Relaxed structures: C2/c Pd5B2(201) on Im-3m Li(110)

1 cell of Pd5B2(201) on 5 of Li(110), with [010] along [1-10]; the film is strained by −1.0% and −2.8% in the plane and +2.6% along its normal. The learned potential PET-MAD placed the film on the substrate, for up to three pairs of terminations. DFT then relaxed up to 6 Å on each side of the interface, with the rest of the substrate held and the rest of the film rigid, and the same atoms of each slab alone.

The interface (12 B, 25 Li and 30 Pd atoms), relaxed in r2SCAN+rVV10:
67
Lattice="-4.0113 2.8364 0 -7.0198 -5.6728 0 0 0 35.84" pbc="T T F"
Li -7.028 -5.656 7.037
Li -8.031 -2.82 7.037
Li -5.023 -2.82 7.037
Li -6.026 0.017 7.037
Li -3.017 0.017 7.037
Li -9.021 -4.252 9.398
Li -6.012 -4.252 9.398
Li -7.015 -1.415 9.398
Li -4.006 -1.415 9.398
Li -5.009 1.421 9.398
Li -8.023 -2.836 11.813
Li -5.014 -2.836 11.813
Li -6.017 0 11.813
Li -3.009 0 11.813
Li 0 0 11.813
Li -6.015 -4.362 14.014
Li -6.987 -1.526 14.203
Li -1.95 1.357 14.167
Li -4.902 1.472 14.285
Li -3.981 -1.33 14.4
Li -4.995 -3.216 16.347
Li -6.129 0.079 16.524
Li -7.883 -3.11 16.575
Li -10.656 -2.829 16.641
Li -2.705 0.019 17.089
Pd -4.625 -1.441 18.006
Pd -7.456 -1.244 18.343
Pd -4.755 1.352 18.385
Pd -6.261 -3.734 18.515
B -0.874 0.6 18.554
B -2.808 -2.159 18.73
Pd -9.138 -3.482 18.846
Pd -2.736 -0.313 19.814
B -9.049 -1.731 20.174
Pd -5.754 -0.195 20.396
Pd -7.111 -5.314 20.508
Pd -4.442 -2.614 20.501
B -4.082 0.991 20.747
Pd -7.271 -2.531 20.951
Pd -2.361 1.606 21.9
B -5.584 -1.958 22.236
Pd -5.509 -4.154 22.431
Pd -5.233 1.711 22.408
Pd -3.924 -0.686 22.459
B -7.6 -4.837 22.715
Pd -6.901 -0.497 22.993
Pd -7.594 -3.032 23.874
B -2.921 -1.555 24.228
Pd -10.564 -2.79 24.431
Pd -4.99 -2.233 24.399
Pd -2.27 0.438 24.459
B -8.873 -1.552 24.664
Pd -5.082 0.596 24.928
Pd -7.133 -0.981 25.884
B -3.36 1.157 26.176
Pd -5.962 -3.742 26.402
Pd -8.685 -3.333 26.447
Pd -3.49 -1.043 26.363
B -5.572 -1.826 27.051
Pd -0.762 -0.449 27.081
B -7.655 -4.234 28.093
B -2.584 -1.266 28.228
Pd -5.377 -0.049 28.171
Pd -2.721 0.788 28.41
Pd -4.181 -2.603 28.462
Pd -7.057 -2.319 28.537
Pd -9.913 -2.113 28.825

The strained slab of C2/c Pd5B2(201) alone (12 B and 30 Pd atoms), relaxed in r2SCAN+rVV10:
42
Lattice="-4.0113 2.8364 0 -7.0198 -5.6728 0 0 0 24" pbc="T T F"
Pd -4.569 -1.452 6.644
Pd -6.263 -3.785 7.02
Pd -7.461 -1.268 6.963
Pd -4.72 1.342 7.021
B -0.838 0.558 7.159
B -2.802 -2.19 7.304
Pd -9.105 -3.534 7.432
Pd -2.703 -0.36 8.424
B -8.977 -1.709 8.569
Pd -5.756 -0.227 8.959
Pd -7.056 -5.301 9.074
Pd -4.455 -2.629 9.099
B -4.085 0.999 9.242
Pd -7.3 -2.555 9.557
Pd -2.381 1.578 10.477
B -5.589 -1.989 10.822
Pd -5.223 1.709 10.949
Pd -5.498 -4.173 11.025
Pd -3.921 -0.698 11.034
B -7.581 -4.837 11.26
Pd -6.891 -0.497 11.546
Pd -7.599 -3.041 12.442
B -2.926 -1.565 12.796
Pd -10.568 -2.8 13
Pd -4.994 -2.242 12.967
Pd -2.274 0.428 13.027
B -8.877 -1.561 13.232
Pd -5.087 0.586 13.496
Pd -7.138 -0.99 14.452
B -3.364 1.148 14.744
Pd -3.495 -1.053 14.931
Pd -5.966 -3.751 14.97
Pd -8.689 -3.342 15.015
B -5.576 -1.836 15.619
Pd -0.766 -0.458 15.65
B -7.66 -4.244 16.662
Pd -5.381 -0.059 16.74
B -2.588 -1.276 16.796
Pd -4.185 -2.612 17.03
Pd -2.726 0.778 16.978
Pd -7.061 -2.328 17.105
Pd -9.918 -2.122 17.394

The interface (12 B, 25 Li and 30 Pd atoms), relaxed in r2SCAN+rVV10:
67
Lattice="-4.0113 2.8364 0 -7.0198 -5.6728 0 0 0 35.84" pbc="T T F"
Li -7.028 -5.656 7.137
Li -8.031 -2.82 7.137
Li -5.023 -2.82 7.137
Li -6.026 0.017 7.137
Li -3.017 0.017 7.137
Li -9.021 -4.252 9.498
Li -6.012 -4.252 9.498
Li -7.015 -1.415 9.498
Li -4.006 -1.415 9.498
Li -5.009 1.421 9.498
Li -8.023 -2.836 11.913
Li -5.014 -2.836 11.913
Li -6.017 0 11.913
Li -3.009 0 11.913
Li 0 0 11.913
Li -6.874 -1.506 14.207
Li -2.029 1.263 14.195
Li -5.84 -4.336 14.441
Li -4.001 -1.226 14.427
Li -5.005 1.308 14.405
Li -7.079 0.013 16.425
Li -7.932 -3.289 16.52
Li -3.651 2.412 16.732
Li -5.489 -2.403 16.836
Pd -4.711 0.101 16.808
Li -2.24 -0.264 16.882
Pd -7.551 -1.602 18.27
Pd -6.353 -4.253 18.529
Pd -9.143 -3.918 18.711
Pd -3.631 -1.724 18.686
B -3.752 0.388 18.652
B -5.776 -2.37 19.105
Pd -4.991 1.991 19.081
Pd -5.64 -0.512 20.064
B -7.944 -4.785 20.382
Pd -4.653 -3.25 20.677
Pd -7.347 -2.832 20.738
Pd -3.003 0.188 20.696
B -2.992 -2.015 20.929
Pd -10.174 -2.728 21.172
Pd -5.284 1.417 22.097
B -8.506 -2.179 22.5
Pd -4.104 -1.311 22.631
Pd -8.411 -4.357 22.661
Pd -6.84 -0.905 22.71
B -3.474 0.652 22.91
Pd -5.79 -3.509 23.23
Pd -10.488 -3.185 24.02
B -5.818 -1.749 24.443
Pd -5.199 0.271 24.615
Pd -7.896 -2.469 24.693
Pd -2.459 -0.064 24.718
B -7.739 -4.597 24.957
Pd -3.96 -2.405 25.166
Pd -5.975 -3.993 26.093
B -6.229 1.013 26.341
Pd -4.447 2.105 26.512
Pd -6.334 -1.201 26.566
Pd -8.718 -4.042 26.89
B -8.419 -2.02 27.263
Pd -3.557 -0.588 27.373
B -3.468 1.318 28.151
Pd -4.234 -3.034 28.344
B -5.398 -1.358 28.437
Pd -10.01 -2.436 28.641
Pd -5.557 0.696 28.551
Pd -7.003 -2.649 28.731

The strained slab of C2/c Pd5B2(201) alone (12 B and 30 Pd atoms), relaxed in r2SCAN+rVV10:
42
Lattice="-4.0113 2.8364 0 -7.0198 -5.6728 0 0 0 25.6" pbc="T T F"
Pd -5.256 -0.32 7.196
Pd -7.473 -1.722 7.992
Pd -6.28 -4.256 8.29
Pd -9.088 -4.003 8.291
B -3.631 0.292 8.294
B -5.554 -2.294 8.442
Pd -3.393 -1.819 8.428
Pd -4.86 1.917 8.83
B -7.835 -4.735 9.851
Pd -5.576 -0.663 9.895
Pd -4.642 -3.277 10.3
Pd -2.921 0.186 10.348
Pd -7.353 -2.849 10.473
B -2.957 -2.066 10.607
Pd -10.183 -2.749 10.895
Pd -5.294 1.398 11.802
B -8.512 -2.22 12.196
Pd -4.095 -1.31 12.289
Pd -8.406 -4.383 12.385
Pd -6.858 -0.915 12.411
B -3.454 0.641 12.572
Pd -5.78 -3.511 12.894
Pd -10.493 -3.196 13.712
B -5.823 -1.76 14.135
Pd -5.203 0.26 14.307
Pd -7.901 -2.48 14.385
Pd -2.463 -0.075 14.41
B -7.743 -4.608 14.649
Pd -3.964 -2.417 14.858
Pd -5.98 -4.004 15.785
B -6.233 1.001 16.033
Pd -4.452 2.094 16.204
Pd -6.338 -1.212 16.258
Pd -8.722 -4.053 16.582
B -8.424 -2.032 16.955
Pd -3.561 -0.599 17.065
B -3.473 1.307 17.843
Pd -4.238 -3.045 18.036
B -5.402 -1.369 18.129
Pd -5.562 0.685 18.243
Pd -10.015 -2.447 18.333
Pd -7.008 -2.66 18.424

The interface (12 B, 25 Li and 30 Pd atoms), relaxed in r2SCAN+rVV10:
67
Lattice="-4.0113 2.8364 0 -7.0198 -5.6728 0 0 0 35.84" pbc="T T F"
Li -7.028 -5.656 6.745
Li -8.031 -2.82 6.745
Li -5.023 -2.82 6.745
Li -6.026 0.017 6.745
Li -3.017 0.017 6.745
Li -9.021 -4.252 9.106
Li -6.012 -4.252 9.106
Li -7.015 -1.415 9.106
Li -4.006 -1.415 9.106
Li -5.009 1.421 9.106
Li -8.023 -2.836 11.522
Li -5.014 -2.836 11.522
Li -6.017 0 11.522
Li -3.009 0 11.522
Li 0 0 11.522
Li -3.895 -1.537 13.764
Li -5.911 -4.189 13.868
Li -1.984 1.173 13.869
Li -6.909 -1.501 13.974
Li -4.179 2.241 15.668
Li -8.248 -2.864 16.044
Li -3.016 -0.445 16.181
Li -5.734 -0.109 16.165
Li -4.808 -2.938 16.581
Li -6.976 -4.421 17.753
Pd -2.628 1.492 17.806
Pd -6.853 -1.613 17.909
B -3.02 -2.364 18.049
Pd -1.375 -1.024 18.012
B -8.82 -2.409 18.292
Pd -4.249 -0.779 18.403
Pd -4.913 -3.323 19.219
B -4.137 0.978 19.681
Pd -7.83 -3.175 19.95
Pd -10.517 -2.745 19.983
Pd -6.24 0.238 20.014
B -6.157 -1.962 20.238
Pd -2.337 0.182 20.45
Pd -4.453 -1.361 21.385
B -7.659 -4.929 21.735
Pd -7.299 -1.277 21.928
Pd -4.587 1.387 21.914
Pd -5.973 -3.676 21.954
B -2.689 -2.134 22.227
Pd -8.985 -3.48 22.503
Pd -2.648 -0.345 23.391
B -9.019 -1.701 23.762
Pd -7.067 -5.195 23.893
Pd -5.62 -0.111 23.902
Pd -4.352 -2.557 23.981
B -3.95 1.141 24.162
Pd -7.159 -2.412 24.433
Pd -9.25 -3.955 25.357
B -5.482 -1.783 25.666
Pd -5.579 -4.042 25.929
Pd -5.073 1.811 25.871
Pd -3.775 -0.593 25.956
Pd -6.905 -0.393 26.401
B -7.692 -4.809 26.537
Pd -7.641 -2.958 27.518
Pd -5.068 -2.035 27.822
B -2.907 -1.597 27.865
Pd -10.398 -2.699 28.029
B -8.864 -1.298 27.982
Pd -2.204 0.367 28.035
Pd -4.992 0.667 28.337
Pd -7.253 -0.693 29.1

The strained slab of C2/c Pd5B2(201) alone (12 B and 30 Pd atoms), relaxed in r2SCAN+rVV10:
42
Lattice="-4.0113 2.8364 0 -7.0198 -5.6728 0 0 0 25.6" pbc="T T F"
Pd -5.407 1.595 7.213
Pd -2.464 1.34 7.328
Pd -6.87 -1.727 7.354
B -7.031 0.307 7.441
B -8.973 -2.417 7.744
Pd -4.191 -0.887 7.695
Pd -4.892 -3.366 8.579
B -4.065 0.961 8.781
Pd -10.706 -2.704 9.114
Pd -6.169 0.191 9.347
Pd -7.957 -3.175 9.369
B -6.205 -2.044 9.569
Pd -2.42 0.109 9.843
Pd -4.487 -1.436 10.732
B -7.687 -4.965 11.029
Pd -5.98 -3.756 11.224
Pd -4.563 1.385 11.223
Pd -7.291 -1.299 11.267
B -2.656 -2.145 11.511
Pd -8.989 -3.52 11.866
Pd -2.65 -0.366 12.71
B -9.02 -1.722 13.081
Pd -7.068 -5.216 13.212
Pd -5.621 -0.132 13.221
Pd -4.353 -2.578 13.3
B -3.951 1.12 13.481
Pd -7.16 -2.432 13.752
Pd -9.251 -3.976 14.676
B -5.483 -1.804 14.985
Pd -5.58 -4.063 15.248
Pd -5.075 1.79 15.19
Pd -3.777 -0.614 15.275
Pd -6.906 -0.414 15.72
B -7.693 -4.829 15.855
Pd -7.642 -2.979 16.837
Pd -5.069 -2.056 17.141
B -2.909 -1.618 17.184
Pd -10.399 -2.72 17.348
B -8.866 -1.319 17.301
Pd -2.205 0.346 17.353
Pd -4.993 0.646 17.656
Pd -7.254 -0.714 18.419
